Relaxed crystal structures

YGa2 (P6/mmm), relaxed in PBE:
{"group": "P6/mmm", "cell": {"a": 4.22, "c": 4.108}, "sites": [["Y", "1a", 0, 0, 0], ["Ga", "2d", "1/3", "2/3", 0.5]]}

YPtGa (Pnma), relaxed in PBE:
{"group": "Pnma", "cell": {"a": 6.924, "b": 4.456, "c": 7.69}, "sites": [["Y", "4c", 0.0123, 0.25, 0.701], ["Pt", "4c", 0.2791, 0.25, 0.4053], ["Ga", "4c", 0.1777, 0.25, 0.0777]]}

YIrGa (Pnma), relaxed in PBE:
{"group": "Pnma", "cell": {"a": 6.865, "b": 4.325, "c": 7.791}, "sites": [["Y", "4c", 0.0225, 0.25, 0.6887], ["Ir", "4c", 0.2716, 0.25, 0.3907], ["Ga", "4c", 0.1575, 0.25, 0.0698]]}

YPdGa2 (Cmcm), relaxed in PBE:
{"group": "Cmcm", "cell": {"a": 4.43, "b": 10.197, "c": 6.639}, "sites": [["Y", "4c", 0, 0.0876, 0.25], ["Pd", "4c", 0, 0.7988, 0.25], ["Ga", "8f", 0, 0.3719, 0.0532]]}

YIr2Ga2 (P4/nmm), relaxed in PBE:
{"group": "P4/nmm", "origin": 2, "cell": {"a": 4.231, "c": 10.245}, "sites": [["Y", "2c", 0.25, 0.25, 0.7653], ["Ir", "2a", 0.75, 0.25, 0], ["Ga", "2c", 0.25, 0.25, 0.1281], ["Ga", "2b", 0.75, 0.25, 0.5], ["Ir", "2c", 0.25, 0.25, 0.3669]]}

YCoIrGa2 (P4/nmm), relaxed in PBE:
{"group": "P4/nmm", "origin": 2, "cell": {"a": 4.102, "c": 10.305}, "sites": [["Y", "2c", 0.25, 0.25, 0.7697], ["Co", "2a", 0.75, 0.25, 0], ["Ga", "2c", 0.25, 0.25, 0.1137], ["Ga", "2b", 0.75, 0.25, 0.5], ["Ir", "2c", 0.25, 0.25, 0.3562]]}

YIrPtGa2 (P4/nmm), relaxed in PBE:
{"group": "P4/nmm", "origin": 2, "cell": {"a": 4.251, "c": 10.316}, "sites": [["Y", "2c", 0.25, 0.25, 0.7719], ["Ir", "2a", 0.75, 0.25, 0], ["Ga", "2c", 0.25, 0.25, 0.1266], ["Ga", "2b", 0.75, 0.25, 0.5], ["Pt", "2c", 0.25, 0.25, 0.3651]]}

YCoIrGa2 (P4/nmm), no spin, relaxed in PBE:
{"group": "P4/nmm", "origin": 2, "cell": {"a": 4.239, "c": 9.555}, "sites": [["Y", "2c", 0.25, 0.25, 0.7604], ["Ir", "2a", 0.75, 0.25, 0], ["Ga", "2c", 0.25, 0.25, 0.1422], ["Ga", "2b", 0.75, 0.25, 0.5], ["Co", "2c", 0.25, 0.25, 0.3863]]}

Y4Ir7Ga6 (Im-3m), relaxed in PBE:
{"group": "Im-3m", "cell": {"a": 8.42}, "sites": [["Y", "8c", 0.25, 0.25, 0.25], ["Ir", "2a", 0, 0, 0], ["Ir", "12d", 0.25, 0, 0.5], ["Ga", "12e", 0.3137, 0, 0]]}

YRuIrGa2 (P4/nmm), no spin, relaxed in PBE:
{"group": "P4/nmm", "origin": 2, "cell": {"a": 4.143, "c": 10.604}, "sites": [["Y", "2c", 0.25, 0.25, 0.7605], ["Ru", "2a", 0.75, 0.25, 0], ["Ga", "2c", 0.25, 0.25, 0.1313], ["Ga", "2b", 0.75, 0.25, 0.5], ["Ir", "2c", 0.25, 0.25, 0.3642]]}

Y2Ir3PtGa4 (P-4m2), relaxed in PBE:
{"group": "P-4m2", "cell": {"a": 4.16, "c": 10.601}, "sites": [["Y", "2g", 0, 0.5, 0.7563], ["Ir", "1a", 0, 0, 0], ["Pt", "1b", 0.5, 0.5, 0], ["Ga", "2g", 0, 0.5, 0.1324], ["Ga", "1c", 0.5, 0.5, 0.5], ["Ga", "1d", 0, 0, 0.5], ["Ir", "2g", 0, 0.5, 0.3638]]}

YIrPtGa2 (P4/nmm), no spin, relaxed in PBE:
{"group": "P4/nmm", "origin": 2, "cell": {"a": 4.099, "c": 10.978}, "sites": [["Y", "2c", 0.25, 0.25, 0.259], ["Ir", "2c", 0.25, 0.25, 0.6389], ["Pt", "2a", 0.75, 0.25, 0], ["Ga", "2b", 0.75, 0.25, 0.5], ["Ga", "2c", 0.25, 0.25, 0.8633]]}
